Relaxed structures: Fm-3m RbF(100) on I41/amd ScVO4(101)

6 cells of RbF(100) on 3 of ScVO4(101), with [001] along [1-1-1]; the film is strained by +2.7% and −3.6% in the plane and +0.5% along its normal. The learned potential PET-MAD placed the film on the substrate, for up to three pairs of terminations. DFT then relaxed up to 6 Å on each side of the interface, with the rest of the substrate held and the rest of the film rigid, and the same atoms of each slab alone.

The interface (42 F, 96 O, 42 Rb, 24 Sc and 24 V atoms), relaxed in r2SCAN+rVV10:
228
Lattice="5.6838 0 0 -0.7455 16.3206 0 0 0 50.4" pbc="T T F"
O 5.568 2.417 7.202
O 3.918 4.631 7.204
O 1.531 7.858 7.202
O -0.12 10.071 7.204
O 3.177 13.298 7.202
O 1.526 15.511 7.204
Sc 1.305 0.971 7.446
Sc 2.951 6.411 7.446
Sc 4.597 11.851 7.446
O 1.236 5.14 7.716
O 2.882 10.58 7.716
O 4.528 16.02 7.716
O 2.872 2.129 7.9
O 4.518 7.569 7.9
O 0.48 13.009 7.9
V 4.252 3.157 7.97
V 0.215 8.597 7.97
V 1.861 14.038 7.97
V 1.338 5.213 9.361
V 2.984 10.653 9.361
V 4.63 16.093 9.361
O 1.099 0.815 9.452
O 2.745 6.256 9.452
O 4.391 11.696 9.452
O 4.392 3.26 9.701
O 0.354 8.7 9.701
O 2 14.141 9.701
O 3.98 0.384 10.115
O 1.516 3.7 10.114
O -0.058 5.824 10.115
O 3.162 9.14 10.114
O 1.588 11.264 10.115
O 4.808 14.58 10.114
Sc 2.608 1.938 10.426
Sc 4.255 7.378 10.426
Sc 0.217 12.819 10.426
Sc 5.363 3.982 11.529
Sc 1.326 9.422 11.529
Sc 2.972 14.862 11.529
O 2.27 0.042 11.9
O 0.699 2.161 11.899
O 3.916 5.482 11.9
O 2.345 7.601 11.899
O -0.122 10.922 11.9
O 3.991 13.041 11.899
O 3.551 2.635 12.129
O 5.197 8.075 12.129
O 1.159 13.516 12.129
O 1.179 5.093 12.617
O 2.825 10.534 12.617
O 4.471 15.974 12.617
V 0.901 0.668 12.682
V 2.547 6.109 12.682
V 4.193 11.549 12.682
V 3.743 2.778 13.818
V -0.295 8.218 13.818
V 1.351 13.658 13.818
O 5.111 3.793 13.883
O 1.073 9.233 13.883
O 2.719 14.673 13.883
O 1.092 0.811 14.371
O 2.739 6.251 14.371
O 4.385 11.691 14.371
O 3.934 1.29 14.629
O 2.374 3.392 14.629
O -0.103 6.731 14.629
O 4.021 8.832 14.629
O 1.543 12.171 14.629
O -0.017 14.272 14.629
Sc 0.901 4.887 14.953
Sc 2.547 10.327 14.953
Sc 4.193 15.767 14.953
Sc 2.096 1.556 16.088
Sc 3.743 6.996 16.088
Sc -0.295 12.436 16.088
O 0.623 3.051 16.412
O 4.747 5.152 16.412
O 2.269 8.491 16.412
O 0.709 10.593 16.412
O 3.915 13.931 16.412
O 2.355 16.033 16.412
O 0.259 0.192 16.67
O 1.905 5.632 16.67
O 3.551 11.072 16.67
O 3.57 2.65 17.157
V 4.938 3.665 17.223
O 5.216 8.09 17.157
V 0.901 9.105 17.223
O 1.179 13.53 17.157
V 2.547 14.546 17.223
V 0.45 0.334 18.358
O 1.818 1.35 18.424
V 2.096 5.774 18.358
O 3.465 6.79 18.424
V 3.743 11.215 18.358
O 5.111 12.23 18.424
O 5.091 3.77 18.929
O 1.054 9.227 18.926
O 2.742 14.693 18.904
O 4.765 0.957 19.148
O 2.294 4.279 19.135
O 0.706 6.363 19.148
O 3.908 9.712 19.142
O 2.36 11.832 19.131
O -0.112 15.157 19.152
Sc 4.921 7.889 19.501
Sc 0.919 13.328 19.542
Sc 3.339 2.467 19.58
Sc 0.406 4.525 20.548
Sc 2.05 9.965 20.62
Sc 3.765 15.421 20.57
O 3.031 8.113 20.919
O 3.101 0.657 20.968
O 1.533 2.773 20.968
O 4.647 6.008 20.967
O 0.666 11.518 20.986
O 4.819 13.637 21.014
O 2.021 14.135 21.218
O 0.085 8.578 21.288
O 4.421 3.223 21.389
O 0.32 0.22 21.604
O 1.849 5.593 21.648
O 3.562 11.088 21.574
V 1.695 1.253 21.73
V 3.252 6.629 21.724
V 4.949 12.108 21.782
O 1.728 9.707 22.927
V 2.151 14.199 22.933
V 0.297 8.726 22.981
V 4.434 3.243 23.138
O 3.509 15.205 23.214
O 1.815 1.335 23.394
O 3.366 6.739 23.392
O 4.999 12.146 23.447
O 0.073 4.258 23.551
Sc 0.176 0.02 23.746
Sc 3.179 10.884 23.678
O 2.299 12.692 23.654
O 0.793 14.854 23.672
O 4.709 1.727 23.839
O 3.047 3.945 23.811
Sc 1.66 5.478 23.754
O 0.634 7.274 23.786
O 4.719 9.494 23.815
F 2.418 10.702 25.568
F 0.646 0.034 25.747
F 1.657 5.488 25.807
Rb 1.352 2.717 25.964
Rb 4.486 5.517 26.025
Rb 0.965 13.513 26.07
Rb 3.718 0.107 26.309
Rb 1.865 8.165 26.279
Rb 4.891 10.785 26.502
F 3.827 13.579 26.539
F 4.179 2.789 26.598
F 4.7 8.165 26.694
Rb 1.531 5.396 29.034
F 1.052 13.563 29.034
F 1.5 2.672 29.098
F 4.372 5.438 29.111
F 1.571 8.181 29.126
Rb 3.901 13.61 29.134
F 3.541 16.306 29.115
Rb 4.35 2.73 29.178
Rb 1.48 10.883 29.237
F 4.31 10.868 29.175
Rb 0.716 16.303 29.153
Rb 4.392 8.108 29.258
Rb 1.615 2.706 31.944
F 4.457 2.706 31.944
F 1.491 5.426 31.944
Rb 4.333 5.426 31.944
Rb 1.367 8.146 31.944
F 4.209 8.146 31.944
F 1.243 10.866 31.944
Rb 4.084 10.866 31.944
Rb 1.118 13.586 31.944
F 3.96 13.586 31.944
F 0.994 16.306 31.944
Rb 3.836 16.306 31.944
F 1.615 2.706 34.751
Rb 4.457 2.706 34.751
Rb 1.491 5.426 34.751
F 4.333 5.426 34.751
F 1.367 8.146 34.751
Rb 4.209 8.146 34.751
Rb 1.243 10.866 34.751
F 4.084 10.866 34.751
F 1.118 13.586 34.751
Rb 3.96 13.586 34.751
Rb 0.994 16.306 34.751
F 3.836 16.306 34.751
Rb 1.615 2.706 37.558
F 4.457 2.706 37.558
F 1.491 5.426 37.558
Rb 4.333 5.426 37.558
Rb 1.367 8.146 37.558
F 4.209 8.146 37.558
F 1.243 10.866 37.558
Rb 4.084 10.866 37.558
Rb 1.118 13.586 37.558
F 3.96 13.586 37.558
F 0.994 16.306 37.558
Rb 3.836 16.306 37.558
F 1.612 2.71 40.392
Rb 4.467 2.713 40.362
Rb 1.501 5.434 40.362
F 4.33 5.431 40.392
F 1.364 8.151 40.392
Rb 4.219 8.154 40.362
Rb 1.252 10.874 40.362
F 4.081 10.871 40.392
F 1.115 13.591 40.392
Rb 3.97 13.594 40.362
Rb 1.004 16.314 40.362
F 3.833 16.311 40.392
F 4.455 2.704 43.119
F 1.489 5.424 43.119
F 4.207 8.144 43.119
F 1.241 10.864 43.119
F 3.958 13.584 43.119
F 0.992 16.304 43.119
Rb 1.614 2.705 43.176
Rb 4.332 5.425 43.176
Rb 1.366 8.145 43.176
Rb 4.084 10.865 43.176
Rb 1.117 13.585 43.176
Rb 3.835 16.305 43.176

The strained slab of Fm-3m RbF(100) alone (42 F and 42 Rb atoms), relaxed in r2SCAN+rVV10:
84
Lattice="5.6838 0 0 -0.7455 16.3206 0 0 0 30.24" pbc="T T F"
Rb 1.631 2.71 6.694
Rb 4.349 5.43 6.694
Rb 1.383 8.15 6.694
Rb 4.101 10.87 6.694
Rb 1.134 13.59 6.694
Rb 3.852 16.31 6.694
F 4.473 2.71 6.752
F 1.507 5.43 6.752
F 4.224 8.15 6.752
F 1.258 10.87 6.752
F 3.976 13.59 6.752
F 1.01 16.31 6.752
F 1.63 2.711 9.483
Rb 4.474 2.71 9.514
Rb 1.508 5.43 9.514
F 4.348 5.431 9.483
F 1.382 8.151 9.483
Rb 4.225 8.15 9.514
Rb 1.259 10.87 9.514
F 4.099 10.871 9.483
F 1.133 13.591 9.483
Rb 3.977 13.591 9.514
Rb 1.011 16.311 9.514
F 3.851 16.311 9.483
Rb 1.633 2.71 12.315
F 4.475 2.71 12.315
F 1.508 5.43 12.315
Rb 4.35 5.43 12.315
Rb 1.384 8.15 12.315
F 4.226 8.15 12.315
F 1.26 10.87 12.315
Rb 4.102 10.87 12.315
Rb 1.136 13.59 12.315
F 3.978 13.59 12.315
F 1.012 16.31 12.315
Rb 3.853 16.31 12.315
F 1.633 2.71 15.122
Rb 4.475 2.71 15.122
Rb 1.508 5.43 15.122
F 4.35 5.43 15.122
F 1.384 8.15 15.122
Rb 4.226 8.15 15.122
Rb 1.26 10.87 15.122
F 4.102 10.87 15.122
F 1.136 13.59 15.122
Rb 3.978 13.59 15.122
Rb 1.012 16.31 15.122
F 3.853 16.31 15.122
Rb 1.633 2.71 17.929
F 4.475 2.71 17.929
F 1.508 5.43 17.929
Rb 4.35 5.43 17.929
Rb 1.384 8.15 17.929
F 4.226 8.15 17.929
F 1.26 10.87 17.929
Rb 4.102 10.87 17.929
Rb 1.136 13.59 17.929
F 3.978 13.59 17.929
F 1.012 16.31 17.929
Rb 3.853 16.31 17.929
Rb 4.485 2.717 20.733
Rb 1.519 5.438 20.733
Rb 4.236 8.158 20.733
Rb 1.27 10.878 20.733
Rb 3.988 13.598 20.733
Rb 1.022 16.318 20.733
F 1.63 2.714 20.763
F 4.347 5.434 20.763
F 1.381 8.155 20.763
F 4.099 10.875 20.763
F 1.133 13.595 20.763
F 3.85 16.315 20.763
Rb 1.632 2.709 23.546
F 4.473 2.708 23.49
F 1.507 5.428 23.49
Rb 4.35 5.429 23.546
Rb 1.383 8.149 23.546
F 4.224 8.148 23.49
F 1.258 10.868 23.49
Rb 4.101 10.869 23.546
Rb 1.135 13.589 23.546
F 3.976 13.588 23.49
F 1.01 16.308 23.49
Rb 3.853 16.309 23.546
